Relaxed structures: amorphous As18Si12Ge7S63

A learned potential made each cell by melting and quenching, and set its density. DFT then relaxed only the atoms.

A cell of the glass (As14Ge6S51Si10), relaxed in r2SCAN-D3:
81
Lattice="13.4172 0 0 0 13.4172 0 0 0 13.4172" pbc="T T T"
As 8.572 1.983 0.123
Si 5.792 2.741 0.052
Si 11.639 4.606 0.645
S 12.395 6.61 0.737
S 4.733 1.114 0.937
S 13.309 3.322 0.928
S 8.103 13.335 0.999
As 3.147 2.711 1.205
S 7.306 3.416 1.36
Ge 12.513 1.289 1.461
As 10.19 12.747 1.592
As 1.241 10.289 1.806
S 0.986 0.226 1.983
S 10.235 4.584 2.239
S 2.26 8.257 2.232
S 12.519 9.844 2.415
Ge 11.176 6.574 2.584
S 6.615 6.569 2.794
S 9.745 8.243 2.831
S 10.891 1.08 2.957
S 3.803 3.888 3.097
As 5.459 8.4 3.505
Si 8.197 7.343 3.983
S 3.545 0.421 4.065
As 1.268 0.489 4.258
Si 4.362 2.362 4.442
S 0.784 2.695 4.385
S 12.473 6.486 4.391
As 12.523 11.069 4.35
S 6.479 2.073 4.487
As 2.095 8.254 4.475
S 2.442 10.52 4.815
S 10.3 11.312 4.789
S 4.091 7.303 4.948
S 7.181 8.95 4.92
S 8.801 5.73 5.267
S 11.096 3.369 5.777
Ge 10.979 5.589 5.767
As 12.717 9.314 6.098
Si 13.123 2.908 6.226
As 10.232 9.558 6.205
S 4.085 2.864 6.524
Si 6.022 1.97 6.566
S 9.727 0.408 6.978
S 0.896 4.482 7.021
As 2.134 10.416 7.118
S 6.2 13.364 7.223
S 13.303 1.065 7.273
S 13.378 11.016 7.406
S 3.102 12.431 7.534
S 11.233 6.497 7.796
S 7.422 2.862 7.918
As 3.397 6.426 7.962
Si 7.938 0.792 8.095
S 1.386 7.577 8.333
S 9.66 10.287 8.278
Ge 13.326 5.943 8.369
S 4.575 8.292 8.421
Ge 10.07 12.432 8.659
S 10.956 2.913 9.124
Si 12.411 1.354 9.204
Si 3.544 12.01 9.564
S 11.908 12.813 9.842
S 8.408 13.252 9.937
S 4.003 5.526 9.953
S 5.313 10.908 10.051
S 1.806 11.022 10.283
S 13.303 5.613 10.561
As 4.8 7.568 10.582
S 3.943 0.341 10.699
S 0.241 2.045 10.808
Ge 12.182 3.725 10.786
S 2.855 7.979 11.696
S 7.006 2.106 11.859
As 5.281 12.322 11.857
Si 2.502 10.04 12.054
S 10.594 4.123 12.287
S 4.209 4.095 13.124
S 0.637 9.891 13.09
S 11.496 0.13 13.286
S 3.898 11.115 13.253

A cell of the glass (As14Ge5S49Si9), relaxed in r2SCAN-D3:
77
Lattice="13.1959 0 0 0 13.1959 0 0 0 13.1959" pbc="T T T"
S 10.283 4.917 0.162
S 1.268 10.441 0.24
S 6.223 11.153 0.365
S 4.31 11.853 0.543
S 9.7 1.763 0.647
S 1.017 6.908 0.664
S 3.931 4.899 1.026
S 11.369 9.238 1.243
As 3.294 9.948 1.244
As 0.578 2.602 1.501
Si 9.735 3.617 1.757
S 2.638 1.682 1.854
Si 12.897 10.497 1.868
S 12.532 12.591 2.059
Si 3.034 3.654 2.527
Ge 7.043 11.433 2.459
S 9.239 11.67 2.479
S 7.897 4.021 2.756
S 1.044 4.329 2.897
S 6.091 0.19 3.141
As 10.233 9.786 3.168
S 11.063 3.727 3.4
S 6.241 9.727 3.703
S 0.739 10.198 3.719
Si 13.011 12.114 4.102
S 9.379 1.196 4.262
S 4.175 3.59 4.286
As 9.118 3.424 4.605
As 4.682 5.815 4.57
Ge 7.383 0.495 4.919
S 2.67 6.85 4.946
S 0.894 0.463 5.112
S 3.901 11.951 5.164
Si 5.697 10.853 5.433
S 11.379 11.986 5.426
S 6.566 2.237 6.075
As 12.109 0.847 6.222
S 7.389 11.894 6.223
As 2.961 10.2 6.304
S 5.041 5.627 6.8
S 5.046 9.494 6.958
As 3.136 6.821 7.159
As 10.728 9.24 7.301
S 8.784 8.098 7.63
S 1.55 5.267 7.741
S 9.441 1.157 7.796
S 8.023 4.31 7.937
S 1.933 11.243 8.023
S 3.418 1.739 8.141
As 7.425 2.165 8.211
S 10.063 11.179 8.164
S 12.742 0.547 8.451
S 12.026 8.476 9.12
As 4.302 3.492 9.275
Ge 10.853 1.019 9.528
As 1.991 4.312 9.702
S 5.001 12.225 9.67
Ge 8.781 7.813 9.83
Si 3.713 0.688 9.987
Ge 8.214 4.988 10.041
As 3.065 11.056 9.983
S 10.145 6.083 10.213
Si 10.377 10.857 10.223
S 6.871 6.76 10.345
S 12.383 10.113 10.318
S 11.307 2.874 10.719
S 2.049 12.896 10.862
S 2.851 5.992 11.135
S 4.397 2.272 11.208
S 8.931 9.59 11.161
S 10.321 12.753 11.179
S 7.85 3.256 11.388
Si 9.819 3.149 12.241
As 1.69 8.275 12.184
S 0.916 3.608 12.649
S 3.878 8.604 12.671
Si 2.156 5.27 13.073

A cell of the glass (As14Ge6S49Si9), relaxed in r2SCAN-D3:
78
Lattice="13.2503 0 0 0 13.2503 0 0 0 13.2503" pbc="T T T"
S 12.202 6.353 0.21
S 2.549 5.168 0.258
As 12.149 4.08 0.415
S 5.266 9.463 0.384
As 9.139 2.132 0.656
As 7.499 9.458 0.744
S 0.573 11.622 0.782
S 10.651 9.574 0.9
Ge 0.928 6.47 1.207
S 7.51 7.202 1.255
S 1.543 8.571 1.419
S 1.526 2.101 1.845
S 10.649 1.505 2.23
Si 2.335 3.993 2.179
S 7.642 2.892 2.512
As 9.109 11.633 2.711
As 11.41 9.097 2.787
S 10.127 5.514 2.906
S 7.407 10.237 2.988
S 0.988 5.405 3.138
S 4.103 3.726 3.216
As 8.619 7.284 3.182
Ge 3.471 1.401 3.284
Si 9.043 1.618 3.668
Si 8.644 4.41 3.856
S 10.633 10.645 4.147
S 8.32 13.057 4.38
S 7.276 5.854 4.478
S 2.751 8.4 4.965
S 9.352 2.972 5.263
S 4.118 11.817 5.417
S 2.618 1.623 5.519
S 0.631 11.939 5.835
S 6.282 9.124 6.047
Ge 4.132 9.71 6.164
Si 2.512 12.94 6.306
Si 2.017 7.878 6.893
S 13.198 8.323 7.066
S 10.628 12.128 7.097
S 2.225 5.747 7.155
Si 12.67 12.445 7.523
S 6.123 2.7 7.613
S 8.809 7.89 7.653
As 7.335 4.663 7.871
As 5.472 6.325 7.919
S 3.227 9.168 8.133
S 13.116 1.176 8.233
As 6.685 8.491 8.233
S 3.086 13.029 8.423
S 11.319 5.772 8.651
S 9.426 1.818 8.792
Si 12.643 7.385 8.928
S 7.634 11.791 8.938
Ge 9.579 12.857 8.951
S 0.12 11.328 9.203
Ge 2.52 5.694 9.347
Si 1.182 13.158 9.33
S 5.866 1.945 9.471
As 9.74 7.217 9.653
S 2.327 3.483 9.756
S 7.862 4.473 10.048
S 4.59 6.241 9.987
S 11.396 8.754 9.969
S 1.049 7.087 10.299
As 7.903 2.256 10.411
Si 8.315 11.137 10.88
S 10.236 12.133 10.956
S 8.124 9.117 11.173
S 1.151 0.551 11.374
S 12.946 3.648 11.586
S 2.28 10.209 11.558
As 1.835 3.125 11.937
As 5.256 11.135 12.097
S 7.237 12.19 12.469
Ge 2.17 12.161 12.584
S 10.015 3.858 12.859
As 0.492 9.63 12.925
S 4.159 12.831 13.229

A cell of the glass (As14Ge5S49Si10), relaxed in r2SCAN-D3:
78
Lattice="13.2482 0 0 0 13.2482 0 0 0 13.2482" pbc="T T T"
S 4.195 10.102 0.11
S 12.732 3.477 0.239
S 0.799 10.758 0.291
As 11.13 5.015 0.867
S 10.405 10.906 0.954
As 3.659 1.277 1.07
S 5.288 4.136 1.097
Si 1.36 12.65 1.11
Si 0.874 4.729 1.231
S 5.787 7.405 1.487
Si 12.431 11.066 1.647
Si 4.931 9.318 1.93
S 12.981 6.205 2.111
S 9.415 7.755 2.06
S 3.102 12.731 2.341
S 12.879 13.046 2.287
S 2.04 3.443 2.516
Si 10.36 9.564 2.614
S 6.484 10.659 2.561
As 3.848 4.801 2.821
S 12.424 9.547 3.127
S 3.302 8.957 3.24
S 8.861 4.91 3.855
S 5.003 3.521 4.304
As 9.274 7.1 4.266
Ge 7.407 9.816 4.431
S 9.551 10.362 4.42
S 11.179 2.719 4.779
S 7.122 7.652 4.781
As 5.06 12.055 5.066
Ge 3.454 10.184 5.154
Si 9.865 4.193 5.598
S 1.378 10.695 5.819
S 2.841 1.126 5.911
S 1.91 4.648 5.891
Ge 3.587 3.228 6.037
S 6.635 10.909 6.2
S 11.881 1.835 6.509
S 10.788 5.738 6.739
S 3.834 8.715 6.807
As 10.041 0.494 6.898
As 4.535 0.173 7.041
S 8.603 3.406 7.127
S 0.431 7.566 7.111
Si 1.818 9.197 7.288
S 11.064 11.755 7.34
S 4.907 3.451 7.879
As 0.998 4.705 7.998
Si 9.793 4.723 8.361
S 3.277 12.246 8.499
S 1.59 2.654 8.874
S 11.277 8.742 9.006
S 9.629 0.778 9.124
S 2.666 5.723 9.239
Si 3.344 3.727 9.303
As 0.062 7.854 9.35
S 1.489 9.656 9.332
Si 10.424 12.085 9.34
S 11.234 3.909 9.667
S 8.558 5.826 9.682
S 6.094 0.418 9.936
S 8.992 10.691 10.121
S 5.416 10.166 10.212
As 4.389 12.187 10.471
S 11.974 11.763 10.755
As 10.867 9.764 11.007
Ge 9.968 4.956 11.229
S 3.932 3.128 11.336
S 5.114 6.561 11.375
As 6.159 1.78 11.674
S 11.196 6.457 12.323
As 6.209 10.07 12.329
Ge 4.149 5.061 12.682
As 6.715 7.541 12.693
S 9.182 3.721 12.78
S 1.915 0.831 12.898
S 5.505 0.309 13.193
S 2.209 5.937 13.236

A cell of the glass (As14Ge6S49Si9), relaxed in r2SCAN-D3:
78
Lattice="13.2503 0 0 0 13.2503 0 0 0 13.2503" pbc="T T T"
S 9.276 2.514 0.382
S 6.078 2.928 0.431
Si 7.513 1.402 0.701
S 10.037 8.817 0.727
S 8.11 5.933 0.764
S 0.193 10.5 0.762
S 13.002 0.654 0.948
S 10.42 12.372 0.898
S 0.369 7.023 1.308
As 6.747 11.827 1.251
S 2.425 2.626 1.414
As 9.115 10.708 1.536
As 3.951 1.092 2.084
As 12.366 12.04 2.055
Si 0.598 8.933 2.187
Si 1.071 1.35 2.47
S 7.365 0.276 2.558
Si 8.139 5.804 2.894
Ge 10.524 8.433 2.905
S 2.586 9.126 2.965
S 2.362 13.05 3.118
As 4.178 4.247 3.588
S 10.088 6.416 3.646
S 9.261 10.163 3.685
S 7.833 3.92 3.79
S 6.547 6.923 3.764
S 12.481 9.01 3.836
S 4.788 2.135 3.942
S 0.005 2.23 4.071
As 6.174 4.995 4.975
S 2.554 4.52 5.199
As 2.166 9.272 5.209
As 1.809 2.415 5.524
S 3.416 11.091 5.801
S 6.577 10.078 5.859
S 3.748 7.871 6.061
Si 4.692 9.675 6.728
As 7.925 8.486 6.757
S 10.618 0.633 7.036
S 4.813 0.867 7.271
S 11.923 10.136 7.31
S 7.804 2.898 7.446
S 0.866 12.727 7.372
As 0.429 3.222 7.461
As 11.204 8.042 7.764
S 6.668 6.989 7.891
Ge 12.593 1.053 8.039
As 0.7 9.528 8.128
Si 9.256 1.602 8.391
S 8.705 9.866 8.401
Si 6.425 1.621 8.48
S 13.195 7.454 8.664
S 4.691 9.957 8.838
S 2.121 3.182 8.926
S 7.837 0.158 9.124
Ge 3.599 1.49 9.055
Ge 5.468 7.973 9.495
S 9.808 8.567 9.543
S 3.821 6.467 9.579
Ge 1.088 12.448 9.593
S 10.42 2.519 9.863
Ge 9.819 4.808 9.993
S 5.3 2.499 10.074
S 12.723 0.578 10.222
S 0.684 10.373 10.249
S 3.09 13.012 10.365
S 7.665 4.552 11.043
S 6.647 8.295 11.362
S 1.234 5.751 11.57
Si 3.138 6.704 11.576
S 11.204 4.803 11.924
S 11.266 6.836 12.031
S 3.253 8.75 12.206
As 0.15 7.562 12.347
S 7.147 12.96 12.64
Si 7.846 4.032 13.034
S 4.485 5.872 13.005
As 5.223 8.01 13.12

A cell of the glass (As14Ge5S50Si10), relaxed in r2SCAN-D3:
79
Lattice="13.3064 0 0 0 13.3064 0 0 0 13.3064" pbc="T T T"
S 3.938 3.957 0.059
S 9.505 10.131 0.364
S 4.485 10.265 0.47
S 8.848 13.281 0.702
Si 2.412 10.615 0.924
S 2.973 7.116 1.015
S 2.21 12.743 1.005
Si 4.794 8.242 1.125
S 11.92 7.463 1.572
S 9.883 4.599 1.735
S 0.054 4.243 1.775
As 8.616 11.424 2.007
Si 11.726 5.477 2.346
As 6.988 2.428 2.999
S 5.812 8.126 2.98
S 1.948 10.174 2.978
Si 1.915 12.306 3.08
S 10.43 12 3.281
S 4.926 3.344 3.437
Si 11.333 7.864 3.579
S 9.355 8.668 3.794
S 0.175 13.231 3.876
As 5.004 9.932 4.143
S 6.883 0.469 4.153
S 11.591 5.911 4.422
S 3.357 13.127 4.446
S 8.008 3.82 4.542
S 12.414 9.36 4.605
Si 10.501 10.311 4.552
S 1.64 2.941 5.139
Si 1.62 0.794 5.189
Ge 5.924 3.979 5.307
S 6.915 10.417 5.285
S 5.305 5.993 6.012
S 4.147 9.043 6.046
As 7.523 1.26 6.234
S 10.072 11.064 6.502
S 11.976 3.074 6.7
S 7.096 6.562 6.841
S 5.741 2.474 6.938
Si 0.746 2.619 7.046
As 5.748 10.277 7.179
S 1.159 0.535 7.261
S 9.784 9.245 7.475
S 0.507 10.052 7.656
S 7.063 12.844 7.701
S 1.637 3.934 8.476
Ge 11.178 3.044 8.751
As 8.033 9.807 8.782
S 9.154 2.112 8.916
As 5.265 0.13 8.999
Ge 6.763 6.528 9.074
As 13.197 8.739 9.36
As 1.946 10.124 9.385
S 10.487 5.061 9.495
S 4.73 7.442 9.56
S 8.286 7.883 9.927
S 12.521 1.858 10.076
Si 8.877 3.828 10.177
S 6.882 4.593 10.21
Si 0.92 3.135 10.339
S 5.387 11.697 10.396
S 3.536 6.097 10.522
S 1.332 12.012 10.467
S 11.741 9.929 10.649
As 6.604 0.178 11.079
S 2.222 1.743 11.278
As 4.251 2.814 11.437
S 0.44 4.815 11.562
Ge 13.186 11.097 11.871
S 9.218 3.08 12.154
As 9.926 12.005 12.458
S 5.269 1.174 12.602
Ge 4.129 6.061 12.722
As 10.449 4.838 12.875
S 6.033 7.164 13.049
S 1.032 9.54 13.023
As 12.614 3.491 13.081
S 12.065 12.549 13.132
